Relaxed structures: Fm-3m Al(111) on P6/mmm SrAg5(0001)

4 cells of Al(111) on 1 of SrAg5(0001), with [1-10] along [11-20]; the film is strained by +1.3% and +1.3% in the plane and −0.8% along its normal. The learned potential PET-MAD placed the film on the substrate, for up to three pairs of terminations. DFT then relaxed up to 6 Å on each side of the interface, with the rest of the substrate held and the rest of the film rigid, and the same atoms of each slab alone.

The interface (Ag15Al24Sr3), relaxed in r2SCAN+rVV10:
42
Lattice="5.6969 0 0 -2.8484 4.9336 0 0 0 38.4" pbc="T T F"
Ag 2.848 1.652 6.744
Ag -0.002 3.29 6.74
Sr 0.002 0.004 6.979
Ag 1.424 2.467 9.052
Ag 4.272 2.467 9.052
Ag -0.003 4.931 9.051
Sr 0 0 11.335
Ag 2.848 1.645 11.335
Ag 0 3.289 11.335
Ag 2.845 0.001 13.606
Ag 1.422 2.468 13.604
Ag 4.269 2.469 13.604
Ag 2.844 1.65 15.861
Ag -0.004 3.287 15.861
Sr 5.693 0 16.068
Ag 2.842 0.004 18.153
Ag 1.418 2.47 18.159
Ag 4.266 2.468 18.155
Al -0.002 1.606 20.304
Al 2.847 1.645 20.319
Al -1.448 4.125 20.306
Al 1.457 4.133 20.303
Al 1.429 0.817 22.602
Al 4.271 0.823 22.603
Al 0.003 3.288 22.558
Al 2.856 3.288 22.602
Al -1.407 2.457 24.89
Al 1.442 2.457 24.89
Al -2.831 4.923 24.89
Al 0.018 4.923 24.89
Al 0.018 1.634 27.168
Al 2.866 1.634 27.168
Al -1.407 4.101 27.168
Al 1.442 4.101 27.168
Al 1.443 0.809 29.442
Al 4.292 0.809 29.442
Al 0.019 3.276 29.442
Al 2.867 3.276 29.442
Al -1.409 2.449 31.743
Al 1.44 2.449 31.743
Al -2.833 4.916 31.743
Al 0.015 4.916 31.743

The strained slab of Fm-3m Al(111) alone (Al24), relaxed in r2SCAN+rVV10:
24
Lattice="5.6969 0 0 -2.8484 4.9336 0 0 0 25.6" pbc="T T F"
Al -0.002 1.653 7.086
Al 2.846 1.653 7.086
Al -1.427 4.119 7.086
Al 1.422 4.119 7.086
Al 1.423 0.828 9.388
Al 4.272 0.828 9.388
Al -0.001 3.295 9.388
Al 2.847 3.295 9.388
Al -0.004 0.006 11.661
Al 2.845 0.006 11.661
Al -1.428 2.473 11.661
Al 1.421 2.473 11.661
Al -0.003 1.651 13.939
Al 2.845 1.651 13.939
Al -1.428 4.117 13.939
Al 1.421 4.117 13.939
Al 1.422 0.825 16.213
Al 4.27 0.825 16.213
Al -0.002 3.292 16.213
Al 2.846 3.292 16.213
Al 1.418 2.465 18.514
Al 4.267 2.465 18.514
Al -0.006 4.932 18.514
Al 2.843 4.932 18.514

The interface (Ag15Al24Sr3), relaxed in r2SCAN+rVV10:
42
Lattice="5.6969 0 0 -2.8484 4.9336 0 0 0 38.4" pbc="T T F"
Ag 2.843 0.004 6.633
Ag 1.418 2.469 6.632
Ag 4.268 2.471 6.631
Sr 0.004 0.002 8.767
Ag 2.849 1.65 8.887
Ag 0.004 3.293 8.887
Ag 2.848 0 11.146
Ag -1.424 2.467 11.146
Ag 1.424 2.467 11.146
Sr 0.003 0 13.295
Ag 2.841 1.648 13.436
Ag 0.012 3.285 13.435
Ag -1.417 2.463 15.706
Ag 1.43 2.463 15.709
Ag 0.008 4.929 15.709
Sr -2.837 4.926 17.529
Ag 2.862 1.637 18.067
Ag 0.008 3.282 18.069
Al -1.412 2.468 20.236
Al 1.43 2.463 20.224
Al 0.005 4.923 20.236
Al -2.844 4.931 20.617
Al 2.858 1.639 22.578
Al 0 1.683 22.669
Al -1.393 4.093 22.668
Al 1.391 4.092 22.669
Al 1.441 0.812 24.95
Al 4.29 0.812 24.95
Al 0.017 3.279 24.95
Al 2.865 3.279 24.95
Al -1.407 2.457 27.228
Al 1.441 2.457 27.228
Al -2.832 4.924 27.228
Al 0.017 4.924 27.228
Al 0.018 1.631 29.502
Al 2.867 1.631 29.502
Al -1.406 4.098 29.502
Al 1.442 4.098 29.502
Al 1.439 0.804 31.803
Al 4.287 0.804 31.803
Al 0.015 3.271 31.803
Al 2.863 3.271 31.803
